Relaxed structures from a DFT study of the asymmetric 96° grain boundary (1 1 -3)/(-1 2 0) in C54 TiSi2

They can include metastable forms and reference structures, such as a clean host or a free molecule. Learned potentials proposed many of the starting structures, and made any amorphous part.

A form of the boundary (168 Si and 84 Ti atoms), relaxed in r2SCAN:
252
Lattice="7.6103 0 -0.0004 -2.051 14.1141 -0.0047 -2.6759 -3.633 33.3216" pbc="T T T"
Ti 1.178 1.985 0.295
Ti 0.5 6.689 0.287
Ti -0.175 11.408 0.311
Si 4.945 0.204 0.499
Si 4.253 4.92 0.48
Si 3.583 9.623 0.521
Si -0.301 4.178 1.031
Si -0.972 8.888 1.095
Si -1.675 13.609 1.1
Si 3.511 2.32 1.246
Si 2.834 7.047 1.252
Si 2.163 11.741 1.268
Si 6.559 1.603 1.831
Si 5.877 6.3 1.822
Si 5.204 11.021 1.852
Ti 2.02 4.524 2.022
Ti 2.712 -0.179 2.052
Ti 1.351 9.251 2.072
Ti 5.053 3.799 2.618
Ti 3.727 13.216 2.641
Ti 4.398 8.505 2.654
Si 0.535 6.761 2.814
Si 1.235 1.998 2.868
Si -0.143 11.444 2.863
Si 4.263 1.296 3.447
Si 3.582 6.014 3.388
Si 2.923 10.713 3.448
Si -0.226 4.182 3.492
Si -0.876 8.875 3.598
Si -1.534 13.565 3.645
Si 2.863 3.406 4.15
Si 2.193 8.119 4.218
Si 1.492 12.824 4.185
Ti 6.6 1.615 4.361
Ti 5.906 6.378 4.362
Ti 5.249 11.053 4.392
Ti 1.346 5.615 4.898
Ti 0.702 10.31 5.001
Ti 2.028 0.941 5.158
Si 5.112 3.825 5.186
Si 4.45 8.561 5.216
Si 3.765 13.21 5.176
Si 0.555 3.229 5.591
Si -0.069 7.788 5.729
Si -0.673 12.367 5.787
Si 3.7 5.936 5.906
Si 4.494 1.249 5.982
Si 2.989 10.708 6.036
Si -0.862 5.18 6.359
Si -0.347 0.457 6.524
Si -1.455 9.9 6.527
Ti 2.963 3.557 6.694
Ti 1.696 12.939 6.716
Ti 2.243 8.119 6.791
Si 1.36 5.595 7.331
Ti 5.324 7.311 7.337
Ti 6.156 2.716 7.36
Ti 4.752 12.132 7.487
Si 1.077 2.091 7.606
Si 1.587 -0.49 7.831
Si 4.149 9.552 7.816
Ti 0.149 10.967 8.147
Si -0.06 8.287 8.174
Si 5.681 0.26 8.362
Ti 3.353 1.359 8.358
Si 3.577 5.858 8.521
Si -0.94 4.991 8.713
Si 4.423 3.614 9.045
Si 1.911 9.533 8.986
Si 2.268 12.22 9.039
Ti 1.503 3.976 9.272
Si 1.54 6.646 9.528
Si 4.207 10.957 9.845
Si -1.26 12.394 9.815
Si -1.583 7.099 9.943
Ti 0.746 0.897 9.953
Ti 3.681 8.134 9.982
Si 3.184 -0.065 10.423
Ti 5.333 1.497 10.719
Si 2.915 2.438 10.72
Si -1.802 9.4 10.833
Ti 0.523 8.49 10.881
Si 0.474 11.051 10.937
Si -0.053 2.956 11.25
Si 5.349 3.975 11.236
Ti -0.095 5.524 11.443
Si 2.595 9.901 11.586
Ti 2.659 12.462 11.63
Si 2.27 4.564 11.818
Si -0.737 -0.036 12.054
Si 2.191 7.015 12.102
Si -2.591 11.633 12.069
Ti 1.629 -1.097 12.312
Ti 4.485 6.019 12.387
Si 1.561 1.432 12.562
Si 4.385 8.534 12.646
Si 3.865 0.414 12.912
Si -0.934 7.45 12.936
Ti 3.784 2.962 13.123
Ti -1.037 10.019 13.191
Si -1.474 1.982 13.343
Si 1.269 8.994 13.46
Si -1.585 4.482 13.728
Si 1.138 11.526 13.721
Ti 0.743 3.468 13.873
Ti 3.492 10.518 13.977
Si 5.505 -1.055 14.16
Si 0.679 5.997 14.178
Si 2.954 4.969 14.476
Si -1.883 12.018 14.56
Ti 0.076 0.45 14.665
Ti 2.887 7.494 14.724
Si 2.412 -0.545 14.948
Si 5.217 6.513 14.963
Si 2.301 1.956 15.231
Si -2.532 8.992 15.3
Ti 4.639 0.953 15.465
Ti -0.194 7.991 15.505
Si 4.576 3.488 15.709
Si -0.253 10.527 15.754
Si -0.752 2.451 16.008
Si 2.026 9.497 16.075
Ti 1.944 12.044 16.247
Ti -0.832 4.984 16.275
Si 1.502 3.99 16.492
Si 4.287 11.039 16.522
Si -1.405 -0.569 16.799
Si 1.379 6.48 16.829
Ti 3.714 5.486 17.045
Ti 0.937 -1.574 17.073
Si 0.856 0.972 17.245
Si 3.634 8.018 17.312
Si 3.134 -0.057 17.567
Si -1.694 6.982 17.611
Ti 3.075 2.479 17.815
Ti -1.757 9.517 17.856
Si 5.414 1.477 18.02
Si 0.581 8.514 18.09
Si -2.336 3.957 18.357
Si 0.469 11.015 18.373
Ti -0.005 2.975 18.597
Ti 2.806 10.02 18.655
Si 4.764 -1.548 18.76
Si -0.072 5.501 18.844
Si 2.203 4.473 19.142
Si -2.624 11.525 19.161
Ti -0.611 -0.049 19.343
Ti 2.138 7.002 19.447
Si 1.743 -1.057 19.599
Si 4.466 5.988 19.592
Si 1.612 1.476 19.86
Si 4.356 8.488 19.977
Ti 3.919 0.451 20.129
Ti -0.902 7.508 20.197
Si 3.815 3.02 20.385
Si -0.984 10.056 20.409
Si -1.503 1.936 20.674
Si 1.32 9.038 20.758
Ti -1.604 4.45 20.933
Ti 1.252 11.567 21.008
Si 0.69 3.455 21.218
Si 5.472 -1.164 21.251
Si 3.618 10.506 21.266
Si 0.611 5.906 21.502
Ti 0.222 -1.992 21.69
Si 0.287 0.569 21.734
Ti 2.977 4.946 21.877
Si -2.468 6.495 22.084
Si 2.935 7.514 22.07
Si 2.408 -0.581 22.383
Ti 2.358 1.98 22.439
Si 4.684 1.07 22.487
Si -0.033 8.032 22.6
Ti -2.452 8.972 22.601
Si -0.303 10.535 22.897
Ti -0.8 2.336 23.339
Si 4.465 3.371 23.377
Ti 2.135 9.573 23.367
Si 4.141 -1.925 23.505
Si -1.325 -0.487 23.475
Si 1.342 3.824 23.792
Ti 1.378 6.494 24.048
Si 0.614 -1.751 24.281
Si 0.97 0.937 24.334
Si -1.542 6.856 24.275
Si 3.821 5.479 24.607
Si -0.696 4.612 24.799
Ti -0.471 9.111 24.962
Si -2.8 10.21 24.958
Si 2.942 2.183 25.146
Ti 2.733 -0.497 25.173
Si -1.267 0.918 25.504
Si 1.294 10.96 25.489
Si 1.805 8.379 25.714
Ti -1.871 -1.662 25.833
Ti -2.443 3.159 25.984
Si 1.522 4.875 25.989
Ti -3.274 7.754 25.96
Ti 0.638 2.35 26.529
Ti 1.185 -2.469 26.604
Ti -0.081 6.913 26.626
Si 4.336 0.57 26.793
Si 3.229 10.013 26.796
Si 3.744 5.289 26.961
Si -0.107 -0.238 27.285
Si -1.612 9.221 27.338
Si -0.818 4.534 27.414
Si 3.555 -1.897 27.534
Si 2.951 2.682 27.591
Si 2.327 7.241 27.729
Si -0.883 -2.74 28.144
Si -1.569 1.909 28.104
Si -2.231 6.645 28.135
Ti 0.853 9.529 28.162
Ti 2.18 0.16 28.319
Ti 1.536 4.855 28.422
Ti -2.367 -0.583 28.928
Ti -3.025 4.092 28.958
Ti -3.718 8.855 28.959
Si 1.389 -2.354 29.135
Si 0.689 2.351 29.102
Si 0.018 7.064 29.17
Si 4.415 -3.095 29.675
Si 3.757 1.595 29.722
Si 3.108 6.288 29.828
Si -0.042 -0.243 29.872
Si -0.7 4.455 29.932
Si -1.382 9.174 29.873
Si 3.024 -0.974 30.457
Si 2.347 3.708 30.506
Si 1.647 8.472 30.452
Ti -0.845 -2.746 30.679
Ti -1.517 1.965 30.666
Ti -2.171 6.671 30.703
Ti 1.53 1.219 31.248
Ti 0.861 5.946 31.298
Ti 0.17 10.649 31.269
Si -2.323 -0.551 31.469
Si -2.996 4.169 31.498
Si -3.677 8.867 31.489
Si 0.718 -1.271 32.052
Si 0.048 3.423 32.068
Si -0.629 8.15 32.075
Si 4.557 -3.139 32.221
Si 3.854 1.582 32.225
Si 3.183 6.292 32.289
Si -0.702 0.847 32.799
Si -1.371 5.55 32.84
Si -2.063 10.266 32.821
Ti 3.057 -0.938 33.009
Ti 2.382 3.781 33.033
Ti 1.703 8.485 33.026

A form of the boundary (164 Si and 82 Ti atoms), relaxed in r2SCAN:
246
Lattice="7.6103 0 -0.0051 -2.051 14.1141 0.0142 1.747 4.7784 32.4196" pbc="T T T"
Ti 4.656 4.343 0.305
Ti 3.954 9.047 0.312
Ti 3.273 13.75 0.303
Si 0.802 2.566 0.501
Si 0.114 7.27 0.509
Si -0.569 11.973 0.508
Si 3.848 1.833 1.107
Si 3.159 6.541 1.089
Si 2.472 11.249 1.074
Si 6.991 4.695 1.254
Si 6.287 9.382 1.272
Si 5.603 14.107 1.261
Si 2.435 3.951 1.852
Si 1.729 8.662 1.85
Si 1.054 13.356 1.852
Ti 5.486 6.881 2.046
Ti 6.181 2.19 2.055
Ti 4.805 11.583 2.07
Ti 1.631 1.452 2.63
Ti 0.942 6.163 2.635
Ti 0.233 10.854 2.641
Si 3.315 13.798 2.847
Si 4.702 4.381 2.859
Si 4.009 9.078 2.872
Si 0.179 3.663 3.401
Si -0.588 8.355 3.44
Si -1.215 13.065 3.389
Si 3.978 1.755 3.642
Si 3.28 6.524 3.602
Si 2.565 11.234 3.558
Si 7.014 1.059 4.148
Si 6.333 5.782 4.148
Si 5.614 10.471 4.225
Ti 2.525 3.969 4.41
Ti 1.744 8.697 4.391
Ti 1.091 13.406 4.425
Ti 5.568 3.256 5.004
Ti 4.129 12.68 4.989
Ti 4.782 8 5.083
Si 1.681 1.516 5.179
Si 0.983 6.178 5.178
Si 0.275 10.911 5.183
Si 4.12 5.431 5.693
Si 3.305 10.27 5.704
Si 0.346 3.69 5.908
Si -1.154 13.088 5.889
Si 2.642 14.822 5.905
Si -0.506 8.298 5.981
Si 2.497 7.501 6.516
Ti 7.067 1.186 6.636
Ti 6.459 5.782 6.631
Si 1.867 12.268 6.61
Si 3.388 2.815 6.653
Ti 5.674 10.56 6.785
Ti 1.137 9.736 7.285
Ti 1.958 5.108 7.415
Ti 0.375 14.508 7.379
Si 5.974 3.486 7.543
Si 3.95 12.902 7.564
Si 3.693 9.167 7.774
Si 1.295 2.669 7.887
Si 4.315 6.096 7.942
Si -0.283 12.164 7.929
Si 0.527 7.192 8.034
Ti 5.826 8.131 8.579
Si 5.688 14.316 8.742
Ti 2.853 15.28 8.67
Si 3.934 3.66 8.941
Si -0.398 10.274 9.25
Ti 1.956 12.27 9.339
Ti 6.763 5.225 9.445
Si 6.96 2.475 9.463
Si 4.429 11.182 9.463
Si 2.083 9.721 9.583
Si 1.534 4.144 9.878
Si 1.424 6.637 10.157
Si 4.055 13.523 10.335
Ti 3.752 5.7 10.396
Ti 6.539 12.66 10.383
Si 3.819 8.271 10.491
Si 1.232 14.251 10.703
Si -0.992 15.164 10.872
Si 5.958 7.126 11.009
Ti 3.139 2.629 11.172
Ti 5.877 9.715 11.237
Si 3.438 15.773 11.347
Si 0.613 8.749 11.488
Si 5.332 4.143 11.662
Si 0.515 11.216 11.723
Ti 7.691 3.127 11.887
Ti 2.869 10.189 11.897
Si 7.628 5.67 12.108
Si 2.712 12.711 12.199
Si 2.293 4.636 12.5
Si 5.035 11.699 12.523
Ti 2.2 7.187 12.67
Ti 4.952 14.226 12.73
Si 4.545 6.204 12.921
Si -0.296 13.263 12.96
Si 4.395 8.672 13.28
Si -0.414 15.757 13.321
Ti 6.749 7.678 13.473
Ti 1.915 14.742 13.47
Si 3.912 3.165 13.726
Si 6.684 10.219 13.752
Si 6.17 2.131 14.04
Si 1.352 9.179 14.044
Ti 6.096 4.668 14.251
Ti 1.268 11.729 14.274
Si 0.819 3.678 14.512
Si 3.599 10.724 14.523
Si 0.696 6.17 14.81
Si 3.476 13.231 14.825
Ti 3.031 5.17 15.036
Ti 5.816 12.227 15.051
Si 2.962 7.7 15.292
Si 5.744 14.765 15.285
Si 5.251 6.673 15.585
Si 0.419 13.73 15.614
Ti 5.169 9.21 15.824
Ti 0.344 16.266 15.829
Si 7.512 8.215 16.053
Si 2.679 15.269 16.064
Si 4.627 3.624 16.365
Si -0.206 10.677 16.375
Ti 6.962 2.627 16.6
Ti 2.137 9.683 16.604
Si 6.887 5.162 16.815
Si 2.055 12.22 16.844
Si 1.562 4.127 17.143
Si 4.344 11.193 17.137
Ti 1.491 6.665 17.377
Ti 4.275 13.723 17.392
Si 3.83 5.661 17.604
Si 6.61 12.723 17.619
Si 3.708 8.169 17.906
Si 6.488 15.215 17.916
Ti 6.038 7.163 18.154
Ti 1.211 14.225 18.178
Si 5.954 9.714 18.384
Si 1.136 16.762 18.388
Si 0.623 8.673 18.677
Si 3.395 15.727 18.703
Ti 5.392 4.151 18.959
Ti 0.557 11.214 18.956
Si 7.72 3.135 19.107
Si 2.912 10.22 19.149
Si 7.602 5.63 19.469
Si 2.761 12.688 19.508
Ti 2.354 4.666 19.699
Ti 5.106 11.706 19.759
Si 2.271 7.194 19.906
Si 5.013 14.256 19.929
Si 4.595 6.182 20.23
Si -0.322 13.222 20.321
Ti 4.438 8.704 20.532
Ti -0.385 15.766 20.542
Si 6.791 7.676 20.706
Si 1.974 14.749 20.766
Si 6.693 10.143 20.94
Si 3.868 3.119 21.082
Ti 1.429 9.177 21.191
Ti 4.167 16.264 21.256
Si 1.348 11.766 21.42
Si 8.299 3.729 21.557
Si 6.074 4.641 21.726
Si 3.487 10.621 21.938
Ti 0.767 6.233 22.046
Ti 3.554 13.192 22.032
Si 3.252 5.369 22.093
Si 5.882 12.256 22.272
Si 5.772 14.748 22.55
Si 5.223 9.172 22.845
Si 2.877 7.71 22.966
Ti 0.543 13.668 22.984
Si 0.346 16.417 22.965
Ti 5.35 6.622 23.089
Si 7.705 8.619 23.178
Si 3.372 15.232 23.487
Si 1.618 4.576 23.687
Ti 4.453 3.612 23.759
Ti 1.48 10.762 23.849
Si 6.779 11.7 24.395
Si 7.59 6.728 24.5
Si 2.992 12.796 24.486
Si 6.012 16.224 24.542
Si 3.614 9.726 24.655
Si 3.357 5.99 24.865
Si 1.332 15.406 24.886
Ti 5.348 13.784 25.014
Ti 6.931 4.385 25.05
Ti 6.169 9.157 25.144
Ti 1.632 8.333 25.644
Si 5.439 6.624 25.819
Ti 0.847 13.11 25.798
Si 3.918 16.078 25.775
Ti 0.239 17.707 25.792
Si 4.809 11.392 25.912
Si 7.812 10.594 26.447
Si 4.664 4.07 26.523
Si 8.46 5.804 26.539
Si 6.96 15.203 26.521
Si 4.001 8.623 26.724
Si 3.187 13.461 26.735
Si 7.031 7.981 27.246
Si 5.625 17.377 27.25
Ti 2.525 10.892 27.346
Si 6.323 12.714 27.25
Ti 3.178 6.213 27.439
Ti 1.739 15.637 27.424
Ti 6.215 5.487 28.004
Ti 5.562 10.196 28.038
Ti 4.782 14.924 28.019
Si 1.692 8.421 28.204
Si 0.973 13.11 28.281
Si 0.292 17.834 28.28
Si 4.026 12.368 28.826
Si 3.328 17.137 28.786
Si 4.741 7.658 28.87
Si 8.521 5.828 29.039
Si 7.894 10.538 28.988
Si 7.127 15.23 29.028
Si 3.992 5.095 29.582
Si 3.297 9.815 29.556
Si 2.604 14.512 29.57
Ti 7.073 8.038 29.787
Ti 6.364 12.73 29.794
Ti 5.676 17.44 29.799
Ti 2.501 7.309 30.359
Ti 1.82 12.011 30.383
Ti 1.126 16.703 30.373
Si 6.253 5.536 30.576
Si 5.577 10.231 30.578
Si 4.871 14.941 30.577
Si 1.703 4.786 31.167
Si 1.02 9.511 31.157
Si 0.315 14.197 31.174
Si 4.148 12.352 31.34
Si 3.459 17.06 31.322
Si 4.834 7.643 31.355
Si 7.876 6.92 31.92
Si 7.192 11.623 31.919
Si 6.504 16.326 31.928
Ti 4.033 5.143 32.125
Ti 3.352 9.846 32.117
Ti 2.65 14.55 32.123

A form of the boundary (156 Si and 78 Ti atoms), relaxed in r2SCAN:
234
Lattice="7.6103 0 -0.0005 -2.051 14.1141 0.0134 -1.2527 3.6648 30.8935" pbc="T T T"
Si 1.23 3.751 0.115
Si 0.54 8.49 0.072
Si -0.141 13.185 0.087
Si 2.908 12.462 0.641
Si 4.271 3.043 0.696
Si 3.591 7.758 0.652
Ti 0.423 1.267 0.89
Ti -0.257 5.97 0.887
Ti -0.944 10.676 0.878
Ti 2.104 9.962 1.444
Ti 3.456 0.542 1.493
Ti 2.789 5.241 1.489
Si 6.552 3.47 1.674
Si 5.868 8.189 1.654
Si 5.187 12.871 1.671
Si 1.321 7.46 2.207
Si 0.591 12.152 2.243
Si 1.974 2.738 2.314
Si 5.801 0.886 2.41
Si 5.117 5.605 2.421
Si 4.45 10.316 2.411
Si 0.585 4.846 3.031
Si -0.088 9.559 3.022
Si -0.816 14.268 3.04
Ti 4.322 3.081 3.246
Ti 3.646 7.814 3.197
Ti 2.916 12.508 3.166
Ti -0.26 2.353 3.813
Ti -0.888 7.049 3.757
Ti -1.618 11.763 3.85
Si 2.173 9.99 3.987
Si 3.467 0.593 4.058
Si 2.844 5.274 4.056
Si 5.94 4.576 4.547
Si 5.371 9.154 4.455
Si 4.509 13.961 4.58
Si 1.492 7.382 4.708
Si 0.68 12.117 4.811
Si 2.067 2.649 4.998
Si 3.705 11.432 5.219
Si 5.192 1.872 5.291
Si 4.446 6.692 5.342
Ti 0.696 4.963 5.599
Ti -0.744 14.311 5.616
Ti 0.064 9.52 5.658
Ti 3.802 4.154 6.137
Ti 3.217 8.954 6.091
Ti 2.389 13.508 6.129
Si -0.152 2.6 6.299
Si -0.922 7.04 6.258
Si 5.435 10.444 6.442
Si 1.883 11.048 6.677
Si 4.901 12.979 6.845
Si 6.087 4.81 7.037
Si 1.472 7.446 7.16
Ti -0.34 11.928 7.473
Si 4.554 1.677 7.575
Si 2.241 5.269 7.78
Si 0.617 14.332 7.812
Si -1.901 14.927 7.82
Ti 1.974 2.631 7.907
Ti 4.422 6.756 7.881
Si -0.576 8.46 8.195
Si 4.446 9.338 8.455
Si 4.196 3.886 8.702
Ti 6.593 2.882 8.83
Ti 1.721 9.696 8.759
Si 1.781 12.385 8.882
Si 6.483 5.407 9.285
Ti 3.815 13.995 9.322
Si 3.875 11.406 9.517
Si 1.034 4.309 9.584
Ti 1.093 6.866 9.689
Si -1.494 12.921 9.76
Si 3.395 5.91 10.124
Si 0.51 1.328 10.197
Si 3.176 8.313 10.296
Ti 5.64 7.471 10.384
Ti 0.765 14.403 10.368
Si 2.795 2.858 10.568
Si 5.664 9.994 10.683
Si 5.03 1.776 10.878
Si 0.245 8.94 10.897
Ti 0.167 11.486 11.029
Ti 4.974 4.332 11.174
Si 2.488 10.466 11.394
Si -0.322 3.356 11.463
Si 2.37 12.949 11.662
Si -0.44 5.872 11.78
Ti 4.684 11.926 11.909
Ti 1.902 4.837 11.984
Si 1.817 7.374 12.249
Si 4.621 14.457 12.151
Si -0.715 13.416 12.44
Si 4.128 6.349 12.571
Ti 1.267 1.835 12.733
Ti 4.045 8.906 12.697
Si 1.554 14.969 12.931
Si -1.218 7.916 12.962
Si 3.483 3.336 13.291
Si -1.351 10.418 13.256
Ti 5.813 2.325 13.478
Ti 0.977 9.406 13.505
Si 0.905 11.946 13.688
Si 5.749 4.867 13.766
Si 3.185 10.909 14.031
Si 0.417 3.836 14.085
Ti 3.122 13.447 14.246
Ti 0.331 6.381 14.304
Si 5.457 12.45 14.482
Si 2.674 5.378 14.552
Si 2.554 7.885 14.84
Si -2.276 14.943 14.812
Ti 0.059 13.946 15.023
Ti 4.889 6.878 15.088
Si 2.036 2.365 15.302
Si 4.821 9.423 15.266
Si -0.514 8.356 15.641
Si 2.271 15.414 15.604
Ti -0.583 10.901 15.818
Ti 4.248 3.833 15.884
Si 6.582 2.836 16.095
Si 1.752 9.894 16.067
Si -1.15 5.329 16.424
Si 1.633 12.4 16.354
Ti 3.975 11.398 16.602
Ti 1.185 4.332 16.661
Si 3.889 13.943 16.821
Si 1.122 6.87 16.876
Si -1.442 12.912 17.141
Si 3.401 5.833 17.218
Ti 3.329 8.372 17.401
Ti -1.506 15.454 17.428
Si 0.823 14.443 17.616
Si 5.657 7.361 17.65
Si 5.525 9.863 17.945
Si 2.752 2.81 17.976
Ti 0.261 8.873 18.209
Ti 3.04 15.944 18.174
Si 0.179 11.43 18.336
Si 5.022 4.363 18.466
Si 2.489 10.404 18.657
Si -0.314 3.321 18.756
Ti 2.405 12.942 18.923
Ti -0.378 5.853 18.997
Si 4.747 11.907 19.127
Si 1.936 4.83 19.245
Si 4.629 14.423 19.444
Si 1.819 7.313 19.513
Ti -0.667 13.447 19.732
Ti 4.139 6.293 19.877
Si 4.062 8.839 20.01
Si -0.723 16.003 20.028
Si -1.357 7.785 20.224
Si 1.512 14.921 20.338
Ti 3.542 3.376 20.539
Ti -1.333 10.308 20.522
Si 1.131 9.466 20.61
Si 3.796 16.451 20.709
Si 0.911 11.869 20.782
Si 5.801 4.858 21.146
Ti 3.214 10.913 21.218
Si 3.272 13.47 21.322
Si 0.432 6.373 21.389
Ti 0.491 3.784 21.584
Si -2.177 12.372 21.621
Si 2.525 5.394 22.024
Ti 2.585 8.083 22.147
Ti -2.286 14.897 22.077
Si 0.111 13.893 22.205
Si -0.139 8.441 22.451
Si 4.883 9.319 22.711
Ti -0.115 11.022 23.026
Ti 2.333 15.148 23
Si 6.208 2.852 23.086
Si 3.69 3.447 23.094
Si 2.065 12.51 23.126
Si -0.248 16.102 23.332
Ti 4.646 5.851 23.433
Si 2.835 10.333 23.747
Si -1.78 12.969 23.87
Si -0.594 4.8 24.061
Si 2.424 6.73 24.229
Si -1.129 7.335 24.465
Si 5.228 10.739 24.648
Si 4.458 15.178 24.607
Ti 1.918 4.271 24.778
Ti 1.09 8.825 24.816
Ti 0.505 13.625 24.77
Ti 4.242 8.259 25.248
Ti 5.051 3.468 25.291
Ti 3.611 12.816 25.308
Si -0.139 11.087 25.565
Si -0.886 15.907 25.615
Si 0.601 6.347 25.688
Si 2.239 15.13 25.908
Si 3.626 5.662 26.096
Si 2.815 10.397 26.198
Si -0.202 3.817 26.326
Si -1.634 13.203 26.359
Si -1.065 8.624 26.452
Si 0.84 17.186 26.849
Si 2.134 7.789 26.919
Si 1.463 12.505 26.851
Ti 5.925 6.016 27.056
Ti 5.194 10.73 27.149
Ti 4.567 15.426 27.094
Ti 1.391 5.271 27.74
Ti 0.661 9.965 27.709
Ti -0.015 14.698 27.66
Si 5.123 3.511 27.867
Si 4.395 8.22 27.885
Si 3.722 12.933 27.875
Si -0.144 7.463 28.496
Si -0.81 12.174 28.485
Si -1.494 16.893 28.496
Si 2.333 15.041 28.592
Si 3.715 5.627 28.663
Si 2.985 10.319 28.699
Si -0.881 4.908 29.235
Si -2.246 14.308 29.232
Si -1.561 9.59 29.253
Ti 1.518 12.538 29.418
Ti 0.851 17.237 29.413
Ti 2.203 7.817 29.462
Ti 5.251 7.103 30.029
Ti 4.563 11.809 30.02
Ti 3.884 16.512 30.016
Si 0.035 14.736 30.21
Si 1.399 5.317 30.266
Si 0.715 10.021 30.255
Si 4.448 4.594 30.819
Si 3.767 9.289 30.834
Si 3.077 14.028 30.792
